Relaxed point defects in ZrO2 (Pca21)

Each is one defect in a periodic cell, named by the atoms that it adds and removes. Nearby atoms may have rearranged, and its site needn't be the most stable one. Unless it was free, the lattice is the bulk crystal's, which may come from another functional.

Hf in place of one Zr atom (HfO128Zr63), relaxed in r2SCAN:
192
Lattice="0 10.1458 10.1966 0 10.1458 -10.1966 -10.5737 10.1458 0" pbc="T T T"
O -1.204 10.346 -8.928
O -3.859 15.032 -8.915
O -6.502 15.405 -8.916
O -9.154 20.115 -8.927
O -1.94 13.034 -8.363
O -7.225 18.103 -8.372
Zr -0.163 8.965 -7.652
Zr -2.804 11.333 -7.65
Zr -5.448 14.033 -7.648
Zr -8.092 16.403 -7.647
O -1.429 10.332 -6.37
O -4.074 15.033 -6.367
O -6.716 15.405 -6.366
O -9.359 20.107 -6.372
O -0.709 7.955 -5.824
O -3.353 12.336 -5.821
O -5.997 13.027 -5.82
O -0.708 13.025 -5.823
O -8.641 17.41 -5.822
O -3.352 17.41 -5.822
O -5.996 18.1 -5.823
O -8.643 22.485 -5.831
Zr -2.482 8.961 -5.101
Zr -5.126 11.33 -5.1
Zr -7.77 14.034 -5.099
Zr -2.482 14.033 -5.103
Zr -10.413 16.403 -5.097
Zr -5.125 16.403 -5.1
Zr -7.768 19.106 -5.102
Zr -10.413 21.475 -5.1
O -1.213 5.255 -3.814
O -3.859 9.959 -3.817
O -6.502 10.331 -3.817
O -1.214 10.331 -3.819
O -9.146 15.031 -3.815
O -3.858 15.032 -3.816
O -6.501 15.404 -3.817
O -1.215 15.404 -3.817
O -9.145 20.105 -3.82
O -3.858 20.106 -3.816
O -6.501 20.476 -3.819
O -9.146 25.178 -3.818
O -1.934 7.952 -3.274
O -4.579 12.337 -3.272
O -7.223 13.027 -3.27
O -1.934 13.027 -3.274
O -9.864 17.41 -3.272
O -4.577 17.41 -3.273
O -7.221 18.099 -3.275
O -1.934 18.102 -3.271
O -9.864 22.483 -3.275
O -7.221 23.172 -3.276
Zr -0.162 8.96 -2.55
Zr -2.805 11.33 -2.551
Zr -8.091 21.475 -2.55
Zr -0.162 3.88 -2.543
Zr -2.803 6.254 -2.548
Zr -5.449 8.96 -2.55
Zr -8.095 11.33 -2.548
Zr -5.449 14.033 -2.549
Zr -0.162 14.033 -2.55
Zr -8.091 16.402 -2.55
Zr -2.805 16.404 -2.549
Zr -5.448 19.106 -2.55
O -1.426 5.251 -1.265
O -4.073 9.959 -1.269
O -6.718 10.331 -1.268
O -1.429 10.331 -1.269
O -9.36 15.03 -1.267
O -4.074 15.033 -1.268
O -6.716 15.402 -1.267
O -1.429 15.405 -1.267
O -9.36 20.105 -1.27
O -4.068 20.105 -1.27
O -6.714 20.478 -1.268
O -9.36 25.179 -1.269
O -0.707 2.859 -0.713
O -3.352 7.263 -0.724
O -5.997 7.953 -0.723
O -0.71 7.952 -0.724
O -8.656 12.328 -0.715
O -3.354 12.338 -0.724
O -6.002 13.023 -0.723
O -0.71 13.027 -0.724
O -8.639 17.41 -0.724
O -3.352 17.412 -0.723
O -5.996 18.1 -0.724
O -0.709 18.101 -0.724
O -8.641 22.483 -0.725
O -3.354 22.482 -0.723
O -5.998 23.172 -0.724
O -8.641 27.558 -0.726
Zr -2.478 3.882 0.002
Zr -5.123 6.255 -0.002
Zr -7.769 8.961 -0.004
Zr -2.483 8.96 -0.002
Hf -10.403 11.326 0.004
Zr -5.125 11.328 -0.002
Zr -7.774 14.03 -0.003
Zr -2.482 14.035 -0.002
Zr -10.411 16.402 0
Zr -5.126 16.404 -0.001
Zr -7.769 19.107 -0.002
Zr -2.478 19.112 -0.006
Zr -10.412 21.476 -0.002
Zr -5.123 21.477 -0.002
Zr -7.769 24.179 -0.003
Zr -10.412 26.549 -0.002
O -1.211 5.258 1.282
O -3.859 9.959 1.281
O -6.504 10.332 1.28
O -1.215 10.331 1.28
O -9.144 15.032 1.281
O -3.858 15.033 1.282
O -6.501 15.402 1.28
O -1.214 15.407 1.282
O -9.146 20.106 1.281
O -3.855 20.105 1.281
O -6.5 20.477 1.28
O -9.145 25.179 1.281
O -4.579 7.264 1.825
O -1.935 7.954 1.824
O -9.871 12.334 1.803
O -4.579 12.337 1.824
O -7.224 13.027 1.826
O -1.935 13.028 1.825
O -9.864 17.411 1.826
O -4.577 17.41 1.826
O -7.22 18.1 1.824
O -1.934 18.108 1.823
O -9.865 22.483 1.825
O -4.58 22.481 1.826
O -7.222 23.173 1.824
O -9.864 27.559 1.824
Zr -0.16 3.884 2.545
Zr -2.804 6.255 2.547
Zr -5.449 8.961 2.548
Zr -0.163 8.96 2.549
Zr -8.094 11.33 2.543
Zr -2.805 11.33 2.548
Zr -5.448 14.035 2.549
Zr -0.162 14.034 2.549
Zr -8.091 16.403 2.547
Zr -2.804 16.406 2.548
Zr -5.447 19.107 2.549
Zr -8.091 21.476 2.548
O -1.427 5.258 3.83
O -4.074 9.96 3.83
O -6.717 10.333 3.828
O -1.429 10.333 3.831
O -9.36 15.032 3.829
O -4.072 15.034 3.829
O -6.715 15.405 3.83
O -1.429 15.406 3.831
O -9.36 20.106 3.83
O -4.072 20.106 3.829
O -6.715 20.477 3.83
O -9.361 25.179 3.831
O -0.71 7.955 4.376
O -3.353 12.338 4.373
O -5.997 13.027 4.374
O -0.71 13.026 4.374
O -8.639 17.409 4.374
O -3.352 17.411 4.374
O -5.995 18.099 4.375
O -8.64 22.483 4.374
Zr -2.482 8.962 5.098
Zr -5.124 11.331 5.097
Zr -7.769 14.035 5.096
Zr -2.482 14.033 5.096
Zr -10.413 16.403 5.096
Zr -5.124 16.403 5.097
Zr -7.768 19.107 5.095
Zr -10.412 21.476 5.097
O -1.214 10.332 6.381
O -3.857 15.032 6.379
O -6.5 15.403 6.379
O -9.144 20.104 6.381
O -4.577 12.337 6.923
O -1.934 13.026 6.924
O -9.864 17.411 6.924
O -4.577 17.409 6.925
O -7.221 18.099 6.923
O -9.864 22.481 6.923
Zr -0.16 8.964 7.649
Zr -2.802 11.331 7.65
Zr -5.447 14.032 7.648
Zr -8.091 16.402 7.645
O -1.414 10.345 8.936
O -4.072 15.031 8.928
O -6.716 15.404 8.928
O -9.369 20.117 8.936

Hf in place of one Zr atom (HfO128Zr63, charge +2), relaxed in r2SCAN:
192
Lattice="0 10.1458 10.1966 0 10.1458 -10.1966 -10.5737 10.1458 0" pbc="T T T"
O -3.884 15.068 -8.881
O -6.502 15.403 -8.912
O -9.142 20.058 -8.91
O -1.222 10.242 -8.845
O -1.846 12.947 -8.524
O -7.209 18.087 -8.4
Zr -8.083 16.394 -7.66
Zr -0.162 8.882 -7.572
Zr -2.796 11.325 -7.632
Zr -5.461 14.037 -7.637
O -4.079 15.045 -6.359
O -6.719 15.403 -6.363
O -9.359 20.11 -6.364
O -1.443 10.315 -6.339
O -3.369 12.354 -5.862
O -0.738 13 -5.873
O -0.725 7.948 -5.79
O -6.001 13.023 -5.837
O -8.648 17.431 -5.849
O -3.346 17.413 -5.797
O -6 18.1 -5.828
O -8.645 22.493 -5.829
Zr -2.504 8.955 -5.076
Zr -5.124 11.334 -5.111
Zr -7.765 14.015 -5.122
Zr -2.491 14.038 -5.101
Zr -10.392 16.404 -5.126
Zr -5.134 16.41 -5.091
Zr -7.764 19.12 -5.101
Zr -10.422 21.471 -5.1
O -9.13 15.056 -3.852
O -1.203 5.3 -3.823
O -3.873 9.969 -3.816
O -6.52 10.339 -3.835
O -1.22 10.329 -3.806
O -3.868 15.029 -3.816
O -6.507 15.399 -3.815
O -1.224 15.401 -3.825
O -9.146 20.111 -3.822
O -3.848 20.111 -3.814
O -6.491 20.493 -3.821
O -9.147 25.183 -3.825
O -1.946 7.951 -3.254
O -4.58 12.343 -3.29
O -7.218 13.017 -3.292
O -1.936 13.019 -3.293
O -9.845 17.419 -3.292
O -4.576 17.413 -3.263
O -7.204 18.13 -3.273
O -9.861 22.492 -3.29
O -7.206 23.176 -3.272
O -1.927 18.109 -3.25
Zr -0.058 3.943 -2.681
Zr -5.445 8.961 -2.57
Zr -0.163 8.958 -2.557
Zr -8.082 11.288 -2.645
Zr -5.454 14.033 -2.561
Zr -0.164 14.031 -2.553
Zr -8.074 16.446 -2.56
Zr -2.807 16.395 -2.563
Zr -8.09 21.478 -2.557
Zr -2.786 6.244 -2.519
Zr -2.808 11.335 -2.543
Zr -5.431 19.13 -2.549
O -1.394 5.023 -1.258
O -4.088 9.955 -1.266
O -1.439 10.315 -1.26
O -6.746 10.368 -1.277
O -4.073 15.019 -1.265
O -9.308 15.097 -1.311
O -1.428 15.413 -1.271
O -6.668 15.459 -1.271
O -9.362 20.103 -1.273
O -4.038 20.128 -1.263
O -6.7 20.495 -1.275
O -9.362 25.176 -1.277
O -0.734 7.891 -0.761
O -8.96 12.529 -0.771
O -10.421 12.87 -0.836
O -6.158 12.985 -0.756
O -3.329 7.227 -0.694
O -5.984 7.978 -0.74
O -3.411 12.359 -0.74
O -0.735 13.013 -0.744
O -8.626 17.424 -0.711
O -3.338 17.403 -0.729
O -5.973 18.131 -0.713
O -0.691 18.13 -0.697
O -8.638 22.484 -0.732
O -3.226 22.518 -0.742
O -5.957 23.179 -0.721
O -8.645 27.559 -0.732
Zr -5.154 6.287 0.011
Zr -7.745 8.943 -0.018
Zr -2.491 8.96 0.002
Zr -5.14 11.33 -0.002
Zr -2.485 14.037 -0.004
Zr -7.71 14.186 0.024
Zr -10.406 16.396 -0.001
Zr -5.097 16.431 -0.01
Zr -7.756 19.123 -0.006
Zr -2.49 19.083 0.016
Zr -10.414 21.474 -0.007
Zr -5.098 21.483 -0.002
Zr -7.765 24.175 -0.009
Zr -10.415 26.535 -0.005
Zr -2.609 3.961 0.084
Hf -10.429 11.069 0.157
O -1.237 5.253 1.282
O -3.867 9.969 1.273
O -6.516 10.336 1.277
O -1.215 10.324 1.276
O -9.162 15.026 1.28
O -3.872 15.028 1.286
O -6.515 15.432 1.275
O -1.217 15.39 1.274
O -9.141 20.104 1.272
O -3.84 20.121 1.291
O -6.473 20.492 1.269
O -9.141 25.17 1.265
O -4.574 7.283 1.833
O -1.934 7.968 1.827
O -9.865 12.273 1.827
O -4.59 12.34 1.819
O -7.234 13.04 1.791
O -1.936 13.019 1.816
O -9.873 17.403 1.816
O -4.571 17.416 1.816
O -7.227 18.119 1.844
O -1.936 18.061 1.835
O -9.863 22.478 1.814
O -4.517 22.535 1.781
O -7.206 23.168 1.815
O -9.87 27.522 1.839
Zr -0.152 3.865 2.538
Zr -0.157 8.965 2.544
Zr -2.804 11.329 2.544
Zr -0.158 14.027 2.538
Zr -5.442 19.108 2.545
Zr -8.085 21.471 2.53
Zr -2.798 6.299 2.584
Zr -5.452 8.973 2.552
Zr -8.082 11.35 2.569
Zr -5.447 14.032 2.559
Zr -8.102 16.424 2.566
Zr -2.81 16.381 2.556
O -1.429 5.237 3.822
O -4.065 9.962 3.832
O -6.711 10.335 3.832
O -1.422 10.335 3.831
O -9.365 15.028 3.823
O -4.07 15.02 3.848
O -6.715 15.405 3.826
O -1.424 15.397 3.83
O -9.348 20.093 3.821
O -4.073 20.111 3.831
O -6.707 20.474 3.819
O -9.348 25.172 3.814
O -8.632 22.472 4.335
O -0.715 7.945 4.367
O -3.339 12.341 4.378
O -6.001 13.019 4.362
O -0.701 13.036 4.377
O -8.647 17.401 4.374
O -3.356 17.407 4.374
O -5.991 18.097 4.379
Zr -2.471 8.971 5.107
Zr -5.112 11.334 5.101
Zr -7.767 14.04 5.099
Zr -2.472 14.03 5.109
Zr -10.422 16.392 5.093
Zr -5.115 16.402 5.107
Zr -7.759 19.092 5.071
Zr -10.407 21.472 5.069
O -1.196 10.332 6.398
O -3.834 15.032 6.406
O -6.495 15.407 6.379
O -9.144 20.086 6.365
O -9.788 22.507 6.821
O -4.53 12.353 6.923
O -9.868 17.411 6.923
O -4.554 17.408 6.939
O -7.215 18.104 6.92
O -1.838 13.021 6.952
Zr -2.772 11.337 7.639
Zr -5.443 14.037 7.646
Zr -8.094 16.4 7.639
Zr -0.154 8.949 7.654
O -6.724 15.412 8.931
O -9.332 20.142 8.937
O -1.392 10.375 8.994
O -4.102 15.056 8.956

Hf in place of one Zr atom (HfO64Zr31, charge +2), loosely relaxed in HSE06:
96
Lattice="10.5737 0 0 5.2868 -10.1458 0 5.2868 0 -10.1966" pbc="T T T"
Zr 16.018 -8.948 -10.187
Zr 13.433 -6.119 -10.155
Zr 10.728 -3.905 -10.181
Zr 16.007 -3.826 -10.18
Zr 13.345 -1.196 -10.167
Zr 18.513 -6.184 -10.108
Hf 10.723 -9.227 -10.031
O 14.666 -9.968 -8.917
O 11.979 -5.263 -8.907
O 17.258 -5.212 -8.881
O 9.33 -4.904 -8.907
O 14.63 -4.889 -8.911
O 6.734 -0.221 -8.907
O 12.003 -0.153 -8.907
O 19.925 -10.06 -8.844
O 8.724 -7.36 -8.558
O 11.286 -8.018 -8.37
O 16.61 -7.878 -8.447
O 13.926 -7.278 -8.417
O 5.994 -2.875 -8.354
O 11.275 -2.872 -8.401
O 8.651 -2.197 -8.39
O 13.912 -2.24 -8.367
Zr 10.405 -6.291 -7.656
Zr 18.34 -8.963 -7.638
Zr 13.055 -8.945 -7.619
Zr 15.671 -6.263 -7.609
Zr 7.774 -3.854 -7.605
Zr 13.015 -3.884 -7.61
Zr 5.105 -1.25 -7.56
Zr 10.403 -1.192 -7.629
O 14.415 -9.973 -6.355
O 6.479 -5.243 -6.359
O 9.119 -4.924 -6.363
O 14.397 -4.906 -6.356
O 6.482 -0.176 -6.352
O 11.767 -0.174 -6.364
O 9.111 -9.984 -6.337
O 11.75 -5.266 -6.349
O 17.76 -7.921 -5.914
O 9.818 -7.309 -5.89
O 12.489 -7.938 -5.83
O 15.114 -7.282 -5.849
O 7.193 -2.85 -5.83
O 12.466 -2.875 -5.833
O 4.534 -2.215 -5.806
O 9.832 -2.221 -5.835
Zr 10.73 -8.959 -5.096
Zr 16.011 -8.957 -5.105
Zr 8.088 -6.28 -5.104
Zr 13.359 -6.262 -5.07
Zr 5.447 -3.882 -5.103
Zr 10.72 -3.893 -5.076
Zr 8.089 -1.172 -5.078
Zr 13.354 -1.206 -5.087
O 9.344 -9.965 -3.806
O 14.656 -9.956 -3.797
O 6.717 -5.232 -3.834
O 12.013 -5.248 -3.788
O 9.355 -4.906 -3.806
O 14.649 -4.86 -3.82
O 6.711 -0.168 -3.807
O 11.998 -0.183 -3.819
O 6.091 -7.907 -3.398
O 11.314 -7.916 -3.304
O 8.663 -7.3 -3.313
O 14.018 -7.28 -3.253
O 6.013 -2.858 -3.296
O 11.299 -2.87 -3.26
O 3.347 -2.201 -3.267
O 8.66 -2.174 -3.263
Zr 5.214 -6.203 -2.672
Zr 7.782 -9.007 -2.63
Zr 13.057 -8.945 -2.547
Zr 10.397 -6.259 -2.544
Zr 7.766 -3.852 -2.546
Zr 13.055 -3.897 -2.522
Zr 5.124 -1.191 -2.548
Zr 10.41 -1.178 -2.538
O 9.113 -9.946 -1.261
O 6.528 -5.187 -1.299
O 3.863 -5.126 -1.256
O 9.157 -4.83 -1.251
O 1.238 -0.162 -1.253
O 6.481 -0.155 -1.258
O 14.436 -9.899 -1.195
O 11.73 -5.235 -1.234
O 5.471 -7.442 -0.851
O 12.538 -7.889 -0.77
O 6.906 -7.769 -0.781
O 9.719 -7.306 -0.767
O 4.552 -2.251 -0.771
O 1.942 -2.905 -0.708
O 7.209 -2.854 -0.729
O 9.873 -2.132 -0.703
Zr 2.842 -1.207 -0.002

Hf in place of one Zr atom (HfO64Zr31, charge +1, atomic moments summing to 0.8 μB), relaxed in HSE06:
96
Lattice="10.5737 0 0 5.2868 -10.1458 0 5.2868 0 -10.1966" pbc="T T T"
Hf 10.812 -9.107 -10.15
Zr 16.035 -8.968 -10.182
Zr 13.378 -6.269 -10.183
Zr 10.742 -3.892 -10.188
Zr 16 -3.867 -10.181
Zr 13.388 -1.184 -10.189
Zr 18.598 -6.194 -10.145
O 14.674 -9.973 -8.919
O 19.961 -9.984 -8.908
O 12.011 -5.253 -8.915
O 17.282 -5.223 -8.897
O 9.367 -4.905 -8.924
O 14.649 -4.908 -8.916
O 6.738 -0.189 -8.919
O 12.027 -0.167 -8.914
O 11.281 -7.955 -8.422
O 16.588 -7.923 -8.404
O 8.64 -7.257 -8.378
O 13.935 -7.283 -8.384
O 6 -2.864 -8.374
O 11.291 -2.871 -8.393
O 8.659 -2.202 -8.382
O 13.936 -2.21 -8.396
Zr 13.057 -8.954 -7.632
Zr 18.347 -8.946 -7.638
Zr 10.41 -6.276 -7.641
Zr 15.688 -6.259 -7.629
Zr 7.769 -3.865 -7.623
Zr 13.046 -3.885 -7.643
Zr 5.114 -1.2 -7.616
Zr 10.423 -1.188 -7.634
O 9.128 -9.968 -6.359
O 14.423 -9.964 -6.368
O 11.776 -5.25 -6.362
O 6.491 -5.241 -6.362
O 9.137 -4.894 -6.367
O 14.414 -4.895 -6.369
O 6.491 -0.169 -6.368
O 11.778 -0.167 -6.362
O 7.202 -7.932 -5.845
O 12.49 -7.934 -5.846
O 9.851 -7.278 -5.838
O 15.133 -7.266 -5.828
O 7.205 -2.857 -5.836
O 12.489 -2.863 -5.842
O 4.555 -2.197 -5.831
O 9.851 -2.2 -5.832
Zr 10.732 -8.96 -5.088
Zr 16.026 -8.95 -5.094
Zr 8.1 -6.26 -5.1
Zr 13.366 -6.252 -5.097
Zr 5.45 -3.871 -5.106
Zr 10.736 -3.885 -5.091
Zr 8.096 -1.177 -5.096
Zr 13.369 -1.185 -5.086
O 9.364 -9.967 -3.813
O 14.648 -9.965 -3.817
O 6.717 -5.243 -3.822
O 12.011 -5.248 -3.806
O 9.363 -4.894 -3.814
O 14.649 -4.877 -3.837
O 6.72 -0.176 -3.821
O 12.006 -0.164 -3.811
O 6.018 -7.928 -3.298
O 11.31 -7.938 -3.284
O 8.653 -7.278 -3.287
O 13.965 -7.269 -3.273
O 6.007 -2.871 -3.289
O 11.299 -2.867 -3.284
O 3.361 -2.2 -3.277
O 8.652 -2.197 -3.282
Zr 13.065 -8.959 -2.56
Zr 5.145 -6.214 -2.635
Zr 10.415 -1.185 -2.558
Zr 7.769 -8.956 -2.543
Zr 10.404 -6.259 -2.543
Zr 7.769 -3.873 -2.541
Zr 13.05 -3.882 -2.533
Zr 5.127 -1.183 -2.549
O 9.15 -9.968 -1.265
O 14.48 -9.925 -1.251
O 6.46 -5.284 -1.263
O 3.844 -4.954 -1.275
O 9.114 -4.906 -1.263
O 1.245 -0.224 -1.263
O 6.52 -0.162 -1.27
O 11.75 -5.24 -1.249
O 4.576 -2.216 -0.751
O 7.144 -7.948 -0.727
O 12.588 -7.914 -0.743
O 4.559 -7.364 -0.743
O 9.853 -7.296 -0.739
O 1.936 -2.896 -0.715
O 7.216 -2.877 -0.736
O 9.856 -2.186 -0.745
Zr 2.844 -1.213 -0.002
